Relaxed structures: P-3m1 ZrS2(0001) on Pm-3m Rb3AuO(110)

11 cells of ZrS2(0001) on 3 of Rb3AuO(110), with [5-4-10] along [1-11]; the film is strained by +2.4% and −4.0% in the plane and +0.9% along its normal. The learned potential PET-MAD placed the film on the substrate, for up to three pairs of terminations. DFT then relaxed up to 6 Å on each side of the interface, with the rest of the substrate held and the rest of the film rigid, and the same atoms of each slab alone.

The interface (18 Au, 18 O, 54 Rb, 88 S and 44 Zr atoms), relaxed in r2SCAN+rVV10:
222
Lattice="5.4624 7.7249 0 -10.9247 7.7249 0 0 0 60.48" pbc="T T F"
Rb -2.729 2.153 7.579
Rb -8.191 9.878 7.579
Rb -2.729 9.878 7.579
Rb -5.46 7.263 8.991
Rb 0.003 7.264 8.991
O -8.199 7.844 9.042
O -2.737 7.844 9.042
O 2.725 7.844 9.042
Rb -5.46 14.988 8.991
Au -0.001 3.554 9.34
Au -5.463 11.279 9.34
Au -0.001 11.279 9.34
Rb -2.731 5.566 10.755
Rb 2.731 5.566 10.755
Rb -2.731 13.291 10.755
Rb -8.19 9.386 11.258
Rb -2.727 9.386 11.258
Rb 2.735 9.386 11.258
Au 0 0 12.916
Rb -5.462 3.863 12.916
O -2.731 3.862 12.916
Rb 0 3.862 12.916
O 2.731 3.862 12.916
Au -5.462 7.725 12.916
Au 0 7.725 12.916
Rb -5.462 11.587 12.916
O -2.731 11.587 12.916
Rb -2.731 1.931 14.847
Rb -8.193 5.794 14.847
Rb -2.731 5.794 14.847
Rb 2.731 5.794 14.847
Rb -8.193 9.656 14.847
Rb -2.731 9.656 14.847
Rb 0 0 16.779
Au -5.462 3.863 16.779
Au 0 3.862 16.779
O -8.194 7.725 16.779
Rb -5.462 7.725 16.779
O -2.731 7.725 16.779
Rb 0 7.725 16.779
O 2.731 7.725 16.779
Au -5.462 11.587 16.779
Rb -2.731 1.931 18.71
Rb -8.193 5.794 18.71
Rb -2.731 5.794 18.71
Rb 2.731 5.794 18.71
Rb -8.193 9.656 18.71
Rb -2.731 9.656 18.71
Au 0 0 20.641
Rb -5.462 3.863 20.641
O -2.731 3.862 20.641
Rb 0 3.862 20.641
O 2.731 3.862 20.641
Au -5.462 7.725 20.641
Au 0 7.725 20.641
Rb -5.462 11.587 20.641
O -2.731 11.587 20.641
Rb -2.731 1.931 22.572
Rb -8.193 5.794 22.572
Rb -2.731 5.794 22.572
Rb 2.731 5.794 22.572
Rb -8.193 9.656 22.572
Rb -2.731 9.656 22.572
Rb 0 0 24.504
Au -5.462 3.863 24.504
Au 0 3.862 24.504
O -8.194 7.725 24.504
Rb -5.462 7.725 24.504
O -2.731 7.725 24.504
Rb 0 7.725 24.504
O 2.731 7.725 24.504
Au -5.462 11.587 24.504
Rb -2.723 5.53 26.272
Rb 2.745 5.559 26.297
Rb -2.757 13.266 26.27
Rb -2.734 9.426 26.764
Rb 2.778 9.439 26.784
Rb -8.187 9.505 26.788
Au -5.469 7.493 27.908
Au -0.012 7.394 27.966
Au -5.375 15.187 27.965
O -2.773 3.909 28.342
O -2.698 11.597 28.317
O 2.758 3.997 28.391
Rb 0.01 10.968 29.125
Rb 0.002 3.468 29.262
Rb -5.447 11.113 29.279
Rb -7.968 6.025 29.779
Rb -2.91 6.125 29.801
Rb 2.841 6.278 29.815
S 1.483 3.083 32.422
S -1.978 4.464 32.418
S -5.486 5.875 32.364
S 0.952 6.571 32.433
S -2.481 8 32.416
S 3.964 8.682 32.406
S -5.983 9.4 32.397
S 0.485 10.088 32.398
S -2.995 11.516 32.399
S -6.462 12.899 32.427
S -8.981 7.308 32.465
Zr -0.648 2.849 33.914
Zr -4.129 4.257 33.886
Zr 2.313 4.957 33.941
Zr -7.619 5.668 33.932
Zr -1.161 6.372 33.939
Zr -4.63 7.779 33.869
Zr 1.831 8.478 33.896
Zr -8.099 9.189 33.921
Zr -1.645 9.889 33.896
Zr -5.115 11.278 33.909
Zr -5.633 14.801 33.939
S -2.779 2.65 35.343
S -3.29 6.158 35.337
S -6.723 7.565 35.344
S -3.761 9.658 35.337
S -0.772 11.78 35.343
S 0.707 1.247 35.37
S 0.201 4.749 35.372
S 3.174 6.867 35.365
S -0.285 8.277 35.351
S -7.228 11.078 35.365
S -4.259 13.174 35.366
S -1.399 1.048 38.314
S 1.581 3.155 38.314
S -1.895 4.559 38.314
S -5.371 5.964 38.314
S 1.084 6.666 38.314
S -8.848 7.369 38.314
S -2.392 8.071 38.314
S -5.868 9.475 38.314
S 0.588 10.178 38.314
S -2.888 11.582 38.314
S -6.365 12.987 38.314
Zr -0.549 2.939 39.77
Zr -4.025 4.344 39.77
Zr 2.43 5.046 39.77
Zr -7.501 5.748 39.77
Zr -1.046 6.45 39.77
Zr -4.522 7.855 39.77
Zr 1.934 8.557 39.77
Zr -7.998 9.259 39.77
Zr -1.543 9.962 39.77
Zr -5.019 11.366 39.77
Zr -5.515 14.878 39.77
S 0.797 1.319 41.226
S -2.679 2.723 41.226
S 0.3 4.83 41.226
S -3.176 6.234 41.226
S 3.28 6.937 41.226
S -6.652 7.639 41.226
S -0.196 8.341 41.226
S -3.672 9.746 41.226
S -7.148 11.15 41.226
S -0.693 11.853 41.226
S -4.169 13.257 41.226
S -1.399 1.048 44.221
S 1.581 3.155 44.221
S -1.895 4.559 44.221
S -5.371 5.964 44.221
S 1.084 6.666 44.221
S -8.848 7.369 44.221
S -2.392 8.071 44.221
S -5.868 9.475 44.221
S 0.588 10.178 44.221
S -2.888 11.582 44.221
S -6.365 12.987 44.221
Zr -0.549 2.939 45.676
Zr -4.025 4.344 45.676
Zr 2.43 5.046 45.676
Zr -7.501 5.748 45.676
Zr -1.046 6.45 45.676
Zr -4.522 7.855 45.676
Zr 1.934 8.557 45.676
Zr -7.998 9.259 45.676
Zr -1.543 9.962 45.676
Zr -5.019 11.366 45.676
Zr -5.515 14.878 45.676
S 0.797 1.319 47.132
S -2.679 2.723 47.132
S 0.3 4.83 47.132
S -3.176 6.234 47.132
S 3.28 6.937 47.132
S -6.652 7.639 47.132
S -0.196 8.341 47.132
S -3.672 9.746 47.132
S -7.148 11.15 47.132
S -0.693 11.853 47.132
S -4.169 13.257 47.132
S -1.328 1.109 50.049
S 1.652 3.216 50.049
S -1.825 4.62 50.049
S -5.301 6.025 50.049
S 1.155 6.727 50.049
S -8.777 7.429 50.049
S -2.321 8.132 50.049
S -5.797 9.536 50.049
S 0.658 10.238 50.049
S -2.818 11.643 50.049
S -6.294 13.047 50.049
Zr -0.473 3.008 51.497
Zr -3.95 4.413 51.497
Zr 2.506 5.115 51.497
Zr -7.426 5.817 51.497
Zr -0.97 6.519 51.497
Zr -4.446 7.924 51.497
Zr 2.009 8.626 51.497
Zr -7.922 9.329 51.497
Zr -1.467 10.031 51.497
Zr -4.943 11.435 51.497
Zr -5.439 14.947 51.497
S 0.874 1.385 52.951
S -2.602 2.79 52.951
S 0.377 4.896 52.951
S -3.099 6.301 52.951
S 3.357 7.003 52.951
S -6.575 7.706 52.951
S -0.119 8.408 52.951
S -3.595 9.812 52.951
S -7.072 11.217 52.951
S -0.616 11.919 52.951
S -4.092 13.324 52.951

The strained slab of P-3m1 ZrS2(0001) alone (88 S and 44 Zr atoms), relaxed in r2SCAN+rVV10:
132
Lattice="5.4624 7.7249 0 -10.9247 7.7249 0 0 0 33.6" pbc="T T F"
S 1.484 3.064 6.567
S -1.991 4.468 6.567
S -5.47 5.872 6.567
S 0.987 6.572 6.569
S -8.944 7.274 6.568
S -2.488 7.977 6.568
S 3.967 8.679 6.567
S -5.965 9.383 6.567
S 0.49 10.084 6.566
S -2.986 11.49 6.569
S -6.462 12.893 6.57
Zr -0.643 2.844 8.02
Zr -4.117 4.25 8.02
Zr 2.337 4.952 8.027
Zr -7.594 5.653 8.027
Zr -1.139 6.357 8.026
Zr -4.616 7.761 8.022
Zr 1.839 8.464 8.021
Zr -8.092 9.165 8.02
Zr -1.639 9.869 8.022
Zr -5.114 11.272 8.025
Zr -5.609 14.783 8.024
S 0.706 1.231 9.472
S -2.771 2.636 9.471
S 0.208 4.741 9.474
S -3.268 6.146 9.473
S 3.188 6.851 9.474
S -6.743 7.553 9.473
S -0.287 8.255 9.473
S -3.763 9.657 9.474
S -7.24 11.061 9.475
S -0.783 11.764 9.473
S -4.26 13.17 9.475
S -1.415 1.027 12.397
S 1.565 3.134 12.397
S -1.911 4.539 12.397
S -5.387 5.943 12.397
S 1.068 6.646 12.397
S -8.863 7.348 12.397
S -2.408 8.05 12.397
S -5.884 9.455 12.397
S 0.572 10.157 12.397
S -2.904 11.562 12.397
S -6.38 12.966 12.397
Zr -0.565 2.918 13.852
Zr -4.041 4.323 13.852
Zr 2.414 5.025 13.852
Zr -7.517 5.727 13.852
Zr -1.062 6.43 13.852
Zr -4.538 7.834 13.852
Zr 1.918 8.537 13.852
Zr -8.014 9.239 13.852
Zr -1.558 9.941 13.852
Zr -5.034 11.346 13.852
Zr -5.531 14.857 13.852
S 0.781 1.298 15.308
S -2.695 2.702 15.308
S 0.284 4.809 15.308
S -3.192 6.214 15.308
S 3.264 6.916 15.308
S -6.668 7.618 15.308
S -0.212 8.321 15.308
S -3.688 9.725 15.308
S -7.164 11.13 15.308
S -0.709 11.832 15.308
S -4.185 13.236 15.308
S -1.415 1.027 18.303
S 1.565 3.134 18.303
S -1.911 4.539 18.303
S -5.387 5.943 18.303
S 1.068 6.646 18.303
S -8.863 7.348 18.303
S -2.408 8.05 18.303
S -5.884 9.455 18.303
S 0.572 10.157 18.303
S -2.904 11.562 18.303
S -6.38 12.966 18.303
Zr -0.565 2.918 19.759
Zr -4.041 4.323 19.759
Zr 2.414 5.025 19.759
Zr -7.517 5.727 19.759
Zr -1.062 6.43 19.759
Zr -4.538 7.834 19.759
Zr 1.918 8.537 19.759
Zr -8.014 9.239 19.759
Zr -1.558 9.941 19.759
Zr -5.034 11.346 19.759
Zr -5.531 14.857 19.759
S 0.781 1.298 21.215
S -2.695 2.702 21.215
S 0.284 4.809 21.215
S -3.192 6.214 21.215
S 3.264 6.916 21.215
S -6.668 7.618 21.215
S -0.212 8.321 21.215
S -3.688 9.725 21.215
S -7.164 11.13 21.215
S -0.709 11.832 21.215
S -4.185 13.236 21.215
S -1.344 1.088 24.132
S 1.636 3.195 24.132
S -1.84 4.599 24.132
S -5.316 6.004 24.132
S 1.139 6.706 24.132
S -8.792 7.409 24.132
S -2.337 8.111 24.132
S -5.813 9.515 24.132
S 0.643 10.218 24.132
S -2.833 11.622 24.132
S -6.309 13.027 24.132
Zr -0.489 2.987 25.579
Zr -3.965 4.392 25.579
Zr 2.49 5.094 25.579
Zr -7.441 5.796 25.579
Zr -0.986 6.499 25.579
Zr -4.462 7.903 25.579
Zr 1.994 8.605 25.579
Zr -7.938 9.308 25.579
Zr -1.482 10.01 25.579
Zr -4.958 11.415 25.579
Zr -5.455 14.926 25.579
S 0.858 1.365 27.034
S -2.618 2.769 27.034
S 0.361 4.876 27.034
S -3.115 6.28 27.034
S 3.341 6.983 27.034
S -6.591 7.685 27.034
S -0.135 8.387 27.034
S -3.611 9.792 27.034
S -7.087 11.196 27.034
S -0.632 11.899 27.034
S -4.108 13.303 27.034
